Relaxed surfaces of MnFeOs2 (Ama2)

Miller indices refer to the conventional cell with roughly a = 4.3 Å, b = 9.2 Å, c = 5.3 Å. A slab's termination, or an adsorbate's site, needn't be the most stable one. Unless it was free, the lattice is the bulk crystal's, which may come from another functional.

A (100) slab (6 Fe, 6 Mn and 12 Os atoms, net moment 2.4 μB), relaxed in r2SCAN:
24
Lattice="5.2856 0 0 2.6428 4.6519 0 0 0 25.0966" pbc="T T F"
Mn 5.303 1.553 6.992
Fe 6.604 3.913 7.238
Os 2.66 1.551 7.264
Os 3.993 3.867 7.28
Fe 3.912 0.719 9.321
Os 1.291 0.833 9.32
Os 5.32 3.077 9.305
Mn 2.664 3.102 9.364
Os 2.653 1.556 11.484
Mn 5.286 1.562 11.509
Os 3.973 3.864 11.473
Fe 6.554 3.934 11.492
Fe 3.911 0.718 13.604
Os 1.33 0.788 13.624
Mn 2.643 3.09 13.587
Os 5.296 3.096 13.612
Mn 5.307 1.549 15.732
Os 2.677 1.575 15.792
Os 3.934 3.819 15.777
Fe 6.555 3.933 15.775
Os 1.35 0.785 17.816
Os 5.303 3.101 17.833
Fe 3.961 0.739 17.858
Mn 2.66 3.099 18.104

A (100) slab with N added as an adsorbate (18 Fe, 18 Mn, 1 N and 36 Os atoms, net moment 6.1 μB), relaxed in r2SCAN with the first 36 atoms held:
73
Lattice="7.9283 4.6519 0 -7.9283 4.6519 0 0 0 25.0966" pbc="T T F"
Mn 0.017 1.553 5.742
Mn -2.625 6.205 5.742
Mn 2.66 6.205 5.742
Os -2.625 1.551 6.014
Os -6.578 3.867 6.03
Fe -3.967 3.913 5.988
Os -1.293 3.867 6.03
Fe 1.319 3.913 5.988
Os 3.993 3.867 6.03
Fe 6.604 3.913 5.988
Os -5.268 6.203 6.014
Os 0.018 6.203 6.014
Os 1.291 0.833 8.07
Mn -2.621 3.102 8.114
Os 0.034 3.077 8.055
Mn 2.664 3.102 8.114
Fe -4.016 5.371 8.071
Fe 1.269 5.371 8.071
Fe 6.555 5.371 8.071
Os -1.352 5.485 8.07
Os 3.934 5.485 8.07
Os -2.609 7.729 8.055
Os 2.677 7.729 8.055
Mn 0.022 7.754 8.114
Os -2.633 1.556 10.234
Os 2.653 1.556 10.234
Fe -4.017 3.934 10.242
Os -1.313 3.864 10.223
Fe 1.269 3.934 10.242
Os 3.973 3.864 10.223
Fe 6.554 3.934 10.242
Os 0.01 6.208 10.234
Os 1.33 8.516 10.223
Mn 0 1.562 10.259
Mn -2.643 6.214 10.259
Mn 2.643 6.214 10.259
Mn -2.643 3.087 12.34
Mn -0.004 7.745 12.332
Os 1.333 0.788 12.377
Os 0.01 3.097 12.363
Mn 2.644 3.094 12.358
Fe -4.021 5.367 12.353
Os -1.319 5.437 12.375
Fe 1.264 5.368 12.358
Os 3.97 5.443 12.381
Fe 6.556 5.362 12.357
Os -2.634 7.743 12.367
Os 2.649 7.74 12.364
Mn 0.017 1.544 14.472
Os -1.353 3.813 14.521
Os 3.958 3.833 14.516
Fe -4.019 3.923 14.527
Fe 1.273 3.925 14.537
Fe 6.542 3.924 14.536
Mn -2.637 6.194 14.477
Os 0.026 6.233 14.534
Mn 2.658 6.194 14.492
Os 1.292 8.468 14.523
Os -2.613 1.567 14.556
Os 2.672 1.585 14.557
Fe -1.28 0.753 16.597
Os 1.337 0.786 16.571
Os -5.277 3.113 16.585
Os 0.014 3.08 16.592
Fe -3.989 5.34 16.607
Os -1.278 5.41 16.555
Fe 1.263 5.385 16.604
Os 3.941 5.498 16.628
Os -2.566 7.674 16.641
Mn -2.626 3.092 16.84
Mn 0.032 7.754 16.844
Mn 2.622 3.083 16.851
N 4.083 3.933 17.726

A (100) slab with O added as an adsorbate (18 Fe, 18 Mn, 1 O and 36 Os atoms, net moment 6.1 μB), relaxed in r2SCAN with the first 36 atoms held:
73
Lattice="7.9283 4.6519 0 -7.9283 4.6519 0 0 0 25.0966" pbc="T T F"
Mn 0.017 1.553 5.742
Mn -2.625 6.205 5.742
Mn 2.66 6.205 5.742
Os -2.625 1.551 6.014
Os -6.578 3.867 6.03
Fe -3.967 3.913 5.988
Os -1.293 3.867 6.03
Fe 1.319 3.913 5.988
Os 3.993 3.867 6.03
Fe 6.604 3.913 5.988
Os -5.268 6.203 6.014
Os 0.018 6.203 6.014
Os 1.291 0.833 8.07
Mn -2.621 3.102 8.114
Os 0.034 3.077 8.055
Mn 2.664 3.102 8.114
Fe -4.016 5.371 8.071
Fe 1.269 5.371 8.071
Fe 6.555 5.371 8.071
Os -1.352 5.485 8.07
Os 3.934 5.485 8.07
Os -2.609 7.729 8.055
Os 2.677 7.729 8.055
Mn 0.022 7.754 8.114
Os -2.633 1.556 10.234
Os 2.653 1.556 10.234
Fe -4.017 3.934 10.242
Os -1.313 3.864 10.223
Fe 1.269 3.934 10.242
Os 3.973 3.864 10.223
Fe 6.554 3.934 10.242
Os 0.01 6.208 10.234
Os 1.33 8.516 10.223
Mn 0 1.562 10.259
Mn -2.643 6.214 10.259
Mn 2.643 6.214 10.259
Mn -2.639 3.098 12.348
Mn 2.641 3.092 12.336
Mn -0.001 7.741 12.339
Os 1.33 0.785 12.376
Os 0.011 3.091 12.366
Fe -4.018 5.37 12.356
Os -1.309 5.445 12.365
Fe 1.269 5.366 12.359
Os 3.973 5.44 12.379
Fe 6.554 5.368 12.353
Os -2.636 7.747 12.366
Os 2.656 7.742 12.362
Mn 0.023 1.548 14.484
Os -2.602 1.573 14.534
Os 2.679 1.575 14.542
Os -1.34 3.814 14.539
Os 3.924 3.817 14.53
Fe -4.017 3.924 14.528
Fe 1.248 3.919 14.519
Fe 6.552 3.93 14.528
Mn -2.617 6.196 14.489
Os 0.036 6.214 14.545
Mn 2.655 6.193 14.49
Os 1.291 8.458 14.513
Os -6.569 5.363 16.539
Os 4.026 5.447 16.546
Os -0.033 3.003 16.647
Fe -3.984 5.376 16.602
Fe 6.609 5.388 16.605
Os -1.354 5.479 16.553
Os -2.636 7.745 16.586
Os 2.669 7.727 16.589
Fe 1.327 5.414 16.681
Mn -2.619 3.109 16.822
Mn 0.004 7.746 16.849
Mn 2.69 3.081 16.883
O 1.253 3.893 17.828

A (100) slab with O added as an adsorbate (18 Fe, 18 Mn, 1 O and 36 Os atoms, net moment 6.5 μB), relaxed in r2SCAN with the first 36 atoms held:
73
Lattice="7.9283 4.6519 0 -7.9283 4.6519 0 0 0 25.0966" pbc="T T F"
Mn 0.017 1.553 5.742
Mn -2.625 6.205 5.742
Mn 2.66 6.205 5.742
Os -2.625 1.551 6.014
Os -6.578 3.867 6.03
Fe -3.967 3.913 5.988
Os -1.293 3.867 6.03
Fe 1.319 3.913 5.988
Os 3.993 3.867 6.03
Fe 6.604 3.913 5.988
Os -5.268 6.203 6.014
Os 0.018 6.203 6.014
Os 1.291 0.833 8.07
Mn -2.621 3.102 8.114
Os 0.034 3.077 8.055
Mn 2.664 3.102 8.114
Fe -4.016 5.371 8.071
Fe 1.269 5.371 8.071
Fe 6.555 5.371 8.071
Os -1.352 5.485 8.07
Os 3.934 5.485 8.07
Os -2.609 7.729 8.055
Os 2.677 7.729 8.055
Mn 0.022 7.754 8.114
Os -2.633 1.556 10.234
Os 2.653 1.556 10.234
Fe -4.017 3.934 10.242
Os -1.313 3.864 10.223
Fe 1.269 3.934 10.242
Os 3.973 3.864 10.223
Fe 6.554 3.934 10.242
Os 0.01 6.208 10.234
Os 1.33 8.516 10.223
Mn 0 1.562 10.259
Mn -2.643 6.214 10.259
Mn 2.643 6.214 10.259
Mn -2.642 3.091 12.331
Mn 2.642 3.089 12.339
Mn 0.005 7.747 12.343
Os 1.326 0.787 12.37
Os -5.266 3.099 12.362
Os 0.008 3.094 12.359
Fe -4.019 5.371 12.358
Os -1.314 5.445 12.376
Fe 1.269 5.368 12.359
Os 3.972 5.436 12.38
Fe 6.554 5.369 12.354
Os -2.636 7.747 12.363
Os -2.598 1.577 14.532
Mn 0.037 1.552 14.488
Os -1.35 3.822 14.514
Os 3.923 3.813 14.537
Fe -4.023 3.936 14.532
Fe 1.281 3.926 14.524
Fe 6.559 3.931 14.525
Os -5.255 6.209 14.511
Mn -2.628 6.191 14.491
Os 0.037 6.229 14.539
Mn 2.666 6.206 14.484
Os 1.294 8.489 14.545
Os 1.289 0.795 16.622
Os -0.022 3.128 16.567
Os -1.287 5.447 16.567
Fe 1.317 5.362 16.605
Os 4.009 5.426 16.558
Fe 6.622 5.383 16.591
Os 2.69 7.658 16.571
Os -2.575 7.762 16.571
Fe -3.947 5.386 16.707
Mn -2.62 3.095 16.837
Mn 0.055 7.757 16.824
Mn 2.689 3.106 16.872
O -5.281 6.121 17.873
